Relaxed point defects in TiMgO3 (R3c)

Each is one defect in a periodic cell, named by the atoms that it adds and removes. Nearby atoms may have rearranged, and its site needn't be the most stable one. Unless it was free, the lattice is the bulk crystal's, which may come from another functional.

Ti in place of one O atom (Mg16O47Ti17, charge +3, atomic moments summing to 0.9 μB), loosely relaxed in r2SCAN+rVV10:
80
Lattice="-5.0593 -8.7629 0 -10.1186 0 0 -5.0593 -2.921 -9.1281" pbc="T T T"
Ti -15.164 -11.658 -9.081
Ti -12.698 -7.296 -9.089
Ti -7.591 -7.323 -9.087
O -8.611 -8.645 -8.255
O -6.006 -4.222 -8.308
O -13.571 -3.07 -8.294
O -15.829 -10.146 -8.249
O -13.674 -8.621 -8.244
O -11.012 -7.57 -8.236
O -16.073 -7.506 -8.245
O -13.318 -5.766 -8.238
O -8.248 -5.753 -8.24
O -11.124 -4.247 -8.241
O -8.453 -3.094 -8.246
Mg -17.675 -10.193 -7.483
Mg -15.19 -5.889 -7.473
Mg -10.138 -5.848 -7.473
Mg -12.735 -10.18 -7.439
Ti -5.078 -2.909 -7.216
Ti -15.199 -8.753 -6.805
Ti -10.153 -8.661 -6.802
Ti -12.577 -4.382 -6.827
Ti -7.662 -4.446 -6.845
O -9.271 -10.25 -6.083
O -6.742 -2.85 -6.084
O -14.185 -10.09 -5.965
O -16.87 -8.961 -5.984
O -11.785 -8.952 -5.988
O -14.538 -7.21 -5.979
O -9.438 -7.182 -5.964
O -11.653 -5.717 -5.975
O -6.602 -5.691 -5.989
O -9.254 -4.552 -5.972
O -14.361 -4.406 -6.035
O -11.999 -2.845 -5.984
Mg -12.669 -7.284 -5.191
Mg -7.585 -7.292 -5.183
Mg -10.12 -2.909 -5.184
Mg -5.063 -2.912 -4.779
Ti -12.657 -10.193 -4.518
Ti -10.12 -5.837 -4.519
Ti -5.079 -5.832 -4.528
Ti -2.513 -1.457 -4.524
O -8.289 -8.698 -3.751
O -8.551 -2.816 -3.754
O -13.301 -8.669 -3.724
O -11.117 -7.172 -3.688
O -6.08 -7.153 -3.735
O -13.526 -5.99 -3.743
O -8.468 -6.019 -3.674
O -10.784 -4.306 -3.692
O -10.997 -1.662 -3.724
O -5.713 -4.34 -3.602
O -3.499 -2.753 -3.61
O -5.978 -1.631 -3.602
Mg -15.189 -8.744 -3.161
Mg -10.116 -8.76 -2.869
Mg -12.661 -4.365 -2.878
Mg -7.581 -4.361 -2.869
Ti -12.594 -7.273 -2.291
Ti -7.642 -7.245 -2.286
Ti -10.131 -2.982 -2.287
Ti -5.062 -2.895 -2.129
O -6.63 -8.687 -1.538
O -14.358 -7.402 -1.522
O -9.342 -1.434 -1.532
O -11.683 -8.6 -1.394
O -9.25 -7.486 -1.409
O -11.996 -5.759 -1.409
O -6.931 -5.807 -1.379
O -9.118 -4.271 -1.407
O -4.041 -4.222 -1.363
O -11.737 -3.1 -1.393
O -4.408 -1.363 -1.357
O -6.708 -3.129 -1.343
Mg -10.132 -5.839 -0.6
Mg -5.051 -5.768 -0.641
Mg -7.554 -1.461 -0.595
Mg -2.539 -1.465 -0.61
Ti -15.162 -8.78 -0.52

Ti in place of one O atom (Mg16O47Ti17, charge +1, atomic moments summing to 0.9 μB), loosely relaxed in r2SCAN+rVV10:
80
Lattice="-5.0593 -8.7629 0 -10.1186 0 0 -5.0593 -2.921 -9.1281" pbc="T T T"
Ti -15.161 -11.665 -9.089
Ti -12.696 -7.29 -9.095
Ti -7.594 -7.315 -9.097
O -15.829 -10.141 -8.253
O -13.669 -8.625 -8.252
O -8.595 -8.645 -8.255
O -16.064 -7.505 -8.253
O -8.27 -5.768 -8.261
O -11.1 -4.254 -8.263
O -6.031 -4.257 -8.286
O -13.518 -3.071 -8.285
O -8.445 -3.089 -8.253
O -11.014 -7.548 -8.243
O -13.335 -5.764 -8.245
Mg -17.667 -10.186 -7.48
Mg -12.704 -10.179 -7.454
Mg -15.198 -5.897 -7.46
Mg -10.137 -5.832 -7.448
Ti -5.065 -2.901 -7.219
Ti -7.635 -4.445 -6.853
Ti -15.193 -8.76 -6.815
Ti -10.161 -8.685 -6.82
Ti -12.606 -4.359 -6.848
O -9.251 -10.234 -6.061
O -14.191 -10.097 -5.973
O -16.868 -8.951 -5.987
O -11.794 -8.942 -5.977
O -14.525 -7.221 -5.982
O -9.429 -7.191 -5.978
O -11.645 -5.727 -5.975
O -6.6 -5.717 -5.982
O -9.253 -4.544 -5.965
O -14.395 -4.448 -6.006
O -11.992 -2.824 -5.983
O -6.779 -2.826 -6.047
Mg -12.657 -7.276 -5.181
Mg -7.593 -7.288 -5.174
Mg -10.123 -2.918 -5.181
Mg -5.072 -2.92 -4.813
Ti -10.129 -5.824 -4.559
Ti -12.655 -10.199 -4.538
Ti -5.073 -5.83 -4.536
Ti -12.628 -1.46 -4.533
O -8.298 -8.705 -3.756
O -13.311 -8.669 -3.726
O -11.119 -7.171 -3.686
O -6.074 -7.168 -3.734
O -13.523 -5.984 -3.74
O -8.466 -6.029 -3.682
O -10.788 -4.296 -3.695
O -8.56 -2.816 -3.744
O -10.995 -1.647 -3.724
O -5.723 -4.334 -3.604
O -3.506 -2.766 -3.624
O -5.968 -1.638 -3.607
Mg -15.182 -8.744 -3.066
Mg -10.124 -8.75 -2.873
Mg -12.647 -4.365 -2.877
Mg -7.593 -4.374 -2.877
Ti -12.608 -7.28 -2.294
Ti -7.628 -7.256 -2.286
Ti -10.121 -2.957 -2.283
Ti -5.065 -2.897 -2.137
O -6.646 -8.677 -1.527
O -14.34 -7.396 -1.512
O -9.356 -1.435 -1.521
O -11.675 -8.613 -1.403
O -9.257 -7.485 -1.419
O -6.928 -5.796 -1.385
O -11.991 -5.747 -1.416
O -9.117 -4.28 -1.413
O -4.055 -4.235 -1.372
O -11.75 -3.091 -1.408
O -4.394 -1.367 -1.375
O -6.717 -3.118 -1.35
Mg -10.135 -5.841 -0.61
Mg -5.055 -5.786 -0.619
Mg -2.532 -1.464 -0.605
Mg -7.562 -1.447 -0.594
Ti -15.167 -8.762 -0.419

Ti in place of one O atom (Mg16O47Ti17, charge +5, atomic moments summing to 0.7 μB), loosely relaxed in r2SCAN+rVV10:
80
Lattice="-5.0593 -8.7629 0 -10.1186 0 0 -5.0593 -2.921 -9.1281" pbc="T T T"
Ti -15.147 -11.631 -9.088
Ti -17.714 -7.342 -9.096
Ti -12.711 -7.307 -9.082
O -8.665 -8.673 -8.272
O -5.952 -4.201 -8.334
O -13.615 -3.07 -8.316
O -15.826 -10.152 -8.23
O -13.686 -8.614 -8.228
O -11.001 -7.605 -8.234
O -16.096 -7.531 -8.235
O -13.307 -5.765 -8.229
O -8.232 -5.754 -8.237
O -11.127 -4.239 -8.234
O -8.435 -3.092 -8.238
Mg -17.692 -10.2 -7.502
Mg -15.185 -5.939 -7.491
Mg -10.13 -5.844 -7.502
Mg -12.821 -10.178 -7.384
Ti -5.035 -3.039 -7.135
Ti -7.701 -4.471 -6.85
Ti -15.23 -8.752 -6.795
Ti -10.128 -8.588 -6.791
Ti -12.504 -4.4 -6.847
O -9.342 -10.27 -6.175
O -14.368 -4.387 -6.063
O -6.706 -2.838 -6.141
O -16.903 -8.966 -5.98
O -11.773 -8.967 -6.019
O -14.559 -7.21 -5.966
O -11.637 -5.727 -5.971
O -6.595 -5.667 -5.997
O -9.266 -4.561 -5.965
O -12.024 -2.845 -5.985
O -14.204 -10.075 -5.928
O -9.435 -7.178 -5.947
Mg -12.677 -7.288 -5.203
Mg -7.577 -7.28 -5.172
Mg -10.125 -2.907 -5.188
Mg -5.083 -2.862 -4.743
Ti -12.672 -10.173 -4.489
Ti -10.121 -5.827 -4.491
Ti -5.088 -5.827 -4.515
Ti -12.606 -1.455 -4.504
O -8.544 -2.824 -3.764
O -8.283 -8.696 -3.742
O -13.293 -8.649 -3.719
O -11.116 -7.167 -3.679
O -6.094 -7.131 -3.724
O -13.534 -5.987 -3.745
O -8.472 -6.017 -3.659
O -10.797 -4.295 -3.681
O -10.991 -1.666 -3.71
O -5.704 -4.322 -3.601
O -3.508 -2.734 -3.613
O -5.993 -1.616 -3.576
Mg -15.193 -8.724 -3.26
Mg -10.111 -8.753 -2.864
Mg -12.683 -4.358 -2.885
Mg -7.568 -4.359 -2.865
Ti -12.578 -7.271 -2.291
Ti -7.644 -7.248 -2.281
Ti -10.141 -3.022 -2.3
Ti -5.059 -2.875 -2.109
O -9.304 -1.427 -1.569
O -6.599 -8.688 -1.513
O -14.367 -7.411 -1.507
O -11.68 -8.587 -1.379
O -9.247 -7.487 -1.395
O -12.008 -5.756 -1.401
O -6.936 -5.822 -1.36
O -9.115 -4.269 -1.397
O -4.017 -4.193 -1.362
O -11.717 -3.1 -1.374
O -6.692 -3.151 -1.323
O -4.411 -1.351 -1.339
Mg -5.042 -5.727 -0.729
Ti -15.102 -8.848 -0.595
Mg -10.138 -5.841 -0.593
Mg -7.516 -1.477 -0.61
Mg -2.539 -1.465 -0.618

Ti in place of one Mg atom (Mg15O48Ti17, charge +2), loosely relaxed in r2SCAN+rVV10:
80
Lattice="-5.0593 -8.7629 0 -10.1186 0 0 -5.0593 -2.921 -9.1281" pbc="T T T"
Ti -15.164 -11.669 -9.101
Ti -17.706 -7.325 -9.102
Ti -12.674 -7.299 -9.103
Ti -5.063 -2.923 -9.103
O -15.831 -10.159 -8.256
O -10.79 -10.156 -8.278
O -13.648 -8.633 -8.257
O -8.585 -8.649 -8.256
O -16.063 -7.506 -8.255
O -10.998 -7.496 -8.257
O -13.317 -5.774 -8.254
O -8.251 -5.778 -8.259
O -11.113 -4.26 -8.261
O -6.053 -4.267 -8.277
O -13.522 -3.111 -8.276
O -8.461 -3.112 -8.253
Mg -17.707 -10.23 -7.485
Mg -12.648 -10.221 -7.484
Mg -15.185 -5.845 -7.484
Mg -10.119 -5.843 -7.458
Ti -10.174 -8.715 -6.868
Ti -7.603 -4.451 -6.863
Ti -12.583 -4.362 -6.867
Ti -15.179 -8.765 -6.83
O -9.206 -10.199 -5.974
O -14.169 -10.116 -5.987
O -16.855 -8.966 -5.988
O -11.785 -8.951 -5.997
O -9.472 -7.255 -5.986
O -14.516 -7.215 -5.988
O -11.667 -5.7 -5.986
O -6.598 -5.733 -5.995
O -9.222 -4.578 -5.988
O -14.352 -4.458 -5.977
O -11.978 -2.85 -5.996
O -6.806 -2.874 -5.973
Mg -12.637 -7.293 -5.177
Mg -7.608 -7.3 -5.177
Mg -10.116 -2.942 -5.177
Ti -5.056 -2.922 -5.169
Ti -17.655 -10.187 -4.546
Ti -12.71 -10.198 -4.544
Ti -15.176 -5.91 -4.544
Ti -10.122 -5.845 -4.518
O -5.718 -4.279 -3.763
O -3.559 -2.816 -3.765
O -5.907 -1.677 -3.76
O -13.319 -8.698 -3.701
O -8.258 -8.711 -3.716
O -11.117 -7.184 -3.705
O -6.051 -7.188 -3.701
O -13.535 -6.025 -3.714
O -8.465 -6.038 -3.702
O -10.782 -4.314 -3.704
O -8.571 -2.8 -3.717
O -10.995 -1.649 -3.698
Mg -15.179 -8.766 -2.864
Mg -10.118 -8.764 -2.899
Mg -12.649 -4.387 -2.898
Mg -7.594 -4.384 -2.9
Ti -12.64 -7.304 -2.24
Ti -7.595 -7.297 -2.241
Ti -10.125 -2.931 -2.241
Ti -5.061 -2.923 -2.201
O -11.651 -8.65 -1.427
O -6.603 -8.636 -1.423
O -14.297 -7.497 -1.425
O -9.247 -7.498 -1.412
O -11.989 -5.775 -1.412
O -6.925 -5.768 -1.428
O -9.126 -4.262 -1.41
O -4.078 -4.271 -1.424
O -11.784 -3.117 -1.429
O -6.719 -3.102 -1.425
O -9.463 -1.403 -1.424
O -4.386 -1.399 -1.424
Mg -5.065 -5.859 -0.625
Mg -10.122 -5.846 -0.618
Mg -7.601 -1.452 -0.625
Mg -2.517 -1.461 -0.623

Ti in place of one Mg atom (Mg15O48Ti17, charge +1, atomic moments summing to 0.9 μB), loosely relaxed in r2SCAN+rVV10:
80
Lattice="-5.0593 -8.7629 0 -10.1186 0 0 -5.0593 -2.921 -9.1281" pbc="T T T"
Ti -12.661 -7.299 -9.105
Ti -7.593 -7.317 -9.105
Ti -10.11 -2.917 -9.104
Ti -5.063 -2.923 -9.097
O -15.837 -10.16 -8.269
O -10.789 -10.157 -8.275
O -13.645 -8.639 -8.268
O -8.581 -8.648 -8.262
O -16.06 -7.5 -8.265
O -10.997 -7.496 -8.261
O -13.317 -5.777 -8.263
O -8.255 -5.777 -8.264
O -11.111 -4.263 -8.267
O -6.053 -4.269 -8.277
O -13.522 -3.11 -8.274
O -8.463 -3.111 -8.257
Mg -17.707 -10.23 -7.479
Mg -12.647 -10.222 -7.478
Mg -15.181 -5.844 -7.479
Mg -10.12 -5.845 -7.457
Ti -15.179 -8.764 -6.837
Ti -10.152 -8.736 -6.846
Ti -12.607 -4.37 -6.848
Ti -7.599 -4.427 -6.846
O -9.179 -10.162 -5.972
O -14.178 -10.112 -5.994
O -16.849 -8.96 -5.996
O -11.788 -8.95 -5.999
O -14.512 -7.225 -5.998
O -9.459 -7.247 -5.987
O -11.664 -5.717 -5.988
O -6.598 -5.736 -5.998
O -9.235 -4.572 -5.989
O -14.329 -4.504 -5.979
O -6.849 -2.873 -5.975
O -11.971 -2.847 -6.003
Mg -12.642 -7.297 -5.176
Mg -7.602 -7.301 -5.175
Mg -10.117 -2.935 -5.176
Ti -5.06 -2.926 -5.119
Ti -17.665 -10.194 -4.552
Ti -15.178 -5.894 -4.55
Ti -12.698 -10.199 -4.549
Ti -10.122 -5.844 -4.532
O -13.328 -8.691 -3.705
O -8.259 -8.705 -3.711
O -11.115 -7.183 -3.706
O -6.052 -7.198 -3.708
O -13.53 -6.027 -3.709
O -8.466 -6.035 -3.704
O -10.784 -4.315 -3.706
O -5.743 -4.312 -3.737
O -8.576 -2.802 -3.714
O -3.521 -2.821 -3.747
O -10.987 -1.644 -3.703
O -5.925 -1.641 -3.735
Mg -15.18 -8.764 -2.87
Mg -10.116 -8.752 -2.889
Mg -12.642 -4.393 -2.89
Mg -7.605 -4.385 -2.889
Ti -7.59 -7.302 -2.25
Ti -12.648 -7.305 -2.249
Ti -10.123 -2.924 -2.25
Ti -5.064 -2.924 -2.237
O -11.658 -8.647 -1.427
O -6.603 -8.639 -1.421
O -14.301 -7.493 -1.424
O -9.245 -7.493 -1.418
O -11.986 -5.778 -1.416
O -6.924 -5.774 -1.428
O -9.133 -4.261 -1.416
O -4.075 -4.27 -1.427
O -11.781 -3.112 -1.43
O -6.724 -3.106 -1.426
O -9.458 -1.4 -1.423
O -4.388 -1.395 -1.429
Mg -5.064 -5.853 -0.619
Mg -10.12 -5.845 -0.618
Mg -7.597 -1.457 -0.619
Mg -2.524 -1.461 -0.62

Mg in place of one Ti atom (Mg39O114Ti37, charge -2), loosely relaxed in r2SCAN+rVV10:
190
Lattice="7.5889 10.2234 4.564 12.6482 -1.4605 -4.564 -5.0593 11.6839 -4.564" pbc="T T T"
Mg 7.589 10.224 -9.09
Ti 5.142 8.757 -6.849
Ti 10.083 8.838 -6.849
Ti 7.542 13.077 -6.848
O 10.993 4.21 -6.003
O 8.256 5.905 -5.99
O 11.138 7.426 -5.987
O 3.391 8.549 -5.987
O 8.459 8.569 -5.957
O 0.679 10.283 -6.004
O 5.72 10.298 -5.958
O 3.516 11.805 -5.99
O 8.588 11.805 -5.957
O 10.995 12.961 -5.99
O 8.237 14.696 -5.988
O 11.095 16.179 -6.004
O 6.049 7.398 -5.94
O 10.806 10.302 -5.941
O 5.912 12.97 -5.941
Mg 5.056 5.836 -5.162
Mg 10.124 5.864 -5.191
Mg 2.546 10.209 -5.191
Mg 7.589 10.224 -5.167
Mg 12.656 10.224 -5.162
Mg 5.055 14.612 -5.162
Mg 10.098 14.599 -5.191
Ti 2.546 7.32 -4.553
Ti 12.625 7.308 -4.554
Ti 7.596 16.042 -4.554
Ti 10.133 2.932 -4.539
Ti 7.585 7.306 -4.536
Ti 0.002 11.667 -4.539
Ti 5.064 11.686 -4.536
Ti 10.117 11.679 -4.536
Ti 12.632 16.073 -4.539
O 9.131 1.591 -3.706
O 14.218 1.598 -3.693
O 6.717 2.744 -3.713
O 11.77 2.797 -3.713
O 4.394 4.445 -3.708
O 9.444 4.46 -3.716
O 14.517 4.452 -3.713
O 1.546 5.961 -3.715
O 6.605 5.955 -3.696
O 11.661 5.964 -3.704
O -0.873 7.11 -3.713
O 4.188 7.115 -3.699
O 9.247 7.122 -3.705
O 14.302 7.122 -3.715
O -3.195 8.796 -3.693
O 1.865 8.828 -3.704
O 6.922 8.829 -3.691
O 11.982 8.832 -3.698
O -0.933 10.317 -3.713
O 4.074 10.339 -3.704
O 9.13 10.343 -3.691
O 14.191 10.346 -3.708
O 1.67 11.499 -3.717
O 6.715 11.499 -3.692
O 11.778 11.506 -3.696
O -0.658 13.205 -3.705
O 4.384 13.21 -3.695
O 9.446 13.21 -3.704
O 14.503 13.208 -3.713
O 1.548 14.719 -3.713
O 6.598 14.724 -3.698
O 11.653 14.712 -3.716
O 4.182 15.88 -3.708
O 9.242 15.88 -3.704
O 14.294 15.876 -3.706
O 6.919 17.588 -3.715
O 11.93 17.558 -3.713
O 9.123 19.109 -3.713
O 11.745 20.277 -3.693
O 11.971 0.192 -3.632
O -3.29 11.445 -3.632
O 14.086 19.034 -3.632
Mg 10.134 0.002 -2.896
Mg 2.534 4.387 -2.891
Mg 7.593 4.38 -2.891
Mg 12.661 4.382 -2.878
Mg -0.006 8.752 -2.878
Mg 5.059 8.763 -2.887
Mg 10.119 8.763 -2.887
Mg 15.171 8.764 -2.891
Mg -2.536 13.131 -2.896
Mg 2.526 13.142 -2.891
Mg 7.589 13.146 -2.887
Mg 12.648 13.149 -2.891
Mg 5.062 17.52 -2.891
Mg 10.112 17.537 -2.878
Mg 15.169 17.539 -2.896
Ti 7.593 1.457 -2.259
Ti 0.01 5.838 -2.26
Ti 5.062 5.845 -2.254
Ti 10.115 5.843 -2.263
Ti 15.177 5.854 -2.26
Ti 2.531 10.226 -2.263
Ti 12.644 10.225 -2.254
Ti -0.006 14.603 -2.259
Ti 5.06 14.601 -2.254
Ti 10.12 14.602 -2.263
Ti 15.179 14.611 -2.259
Ti 7.58 18.98 -2.26
Ti 7.589 10.224 -2.249
O 3.532 0.114 -1.425
O 5.94 1.282 -1.432
O 3.211 2.999 -1.428
O 8.261 2.988 -1.43
O 0.985 4.494 -1.423
O 6.046 4.496 -1.429
O 11.091 4.511 -1.42
O 3.409 5.67 -1.432
O 8.46 5.659 -1.428
O 13.526 5.672 -1.428
O 0.679 7.358 -1.428
O 5.733 7.369 -1.423
O 10.784 7.37 -1.431
O 15.854 7.369 -1.423
O 3.52 8.884 -1.431
O 8.572 8.88 -1.421
O 13.623 8.881 -1.432
O 0.89 10.047 -1.42
O 5.933 10.044 -1.421
O 10.989 10.044 -1.423
O 16.035 10.045 -1.428
O 8.262 11.747 -1.421
O 3.2 11.752 -1.428
O 13.321 11.751 -1.429
O 18.373 11.765 -1.425
O 0.986 13.26 -1.43
O 6.045 13.259 -1.423
O 11.107 13.261 -1.428
O 16.157 13.268 -1.432
O 3.4 14.424 -1.428
O 8.463 14.418 -1.43
O 13.52 14.424 -1.429
O 0.669 16.122 -1.432
O 5.735 16.121 -1.432
O 10.785 16.113 -1.421
O 3.521 17.628 -1.428
O 8.563 17.641 -1.428
O 0.862 18.792 -1.425
O 5.929 18.809 -1.423
Mg -0.009 2.889 -0.578
Mg 5.061 2.916 -0.609
Mg 2.53 7.31 -0.605
Mg 7.588 7.299 -0.599
Mg 12.642 7.3 -0.605
Mg 17.741 7.311 -0.578
Mg 5.056 11.687 -0.599
Mg 10.122 11.686 -0.599
Mg 15.182 11.689 -0.609
Mg 2.524 16.067 -0.609
Mg 7.595 16.062 -0.605
Mg 5.035 20.472 -0.578
Ti 2.532 4.378 0.026
Ti 7.584 4.382 0.024
Ti 5.063 8.771 0.032
Ti 10.109 8.763 0.032
Ti 15.18 8.767 0.026
Ti 2.532 13.148 0.024
Ti 7.594 13.137 0.032
Ti 12.65 13.141 0.024
Ti 5.055 17.526 0.026
O 6.913 5.899 0.842
O 9.132 7.408 0.845
O 4.379 10.295 0.845
O 11.673 11.801 0.842
O 4.181 12.972 0.842
O 9.256 12.968 0.845
O 4.195 4.197 0.853
O 4.078 7.426 0.855
O 6.714 8.584 0.86
O 11.768 8.582 0.855
O 9.447 10.286 0.861
O 14.505 10.298 0.854
O 6.606 11.802 0.861
O 6.922 14.664 0.855
O 4.067 16.176 0.854
Mg 5.062 5.842 1.676
Mg 7.589 10.224 1.742
Mg 12.647 10.226 1.676
Mg 5.058 14.603 1.676
Ti 7.596 7.312 2.328
Ti 5.063 11.673 2.328
Ti 10.107 11.686 2.328
O 8.268 8.791 3.125
O 6.009 10.352 3.125
O 8.49 11.528 3.126
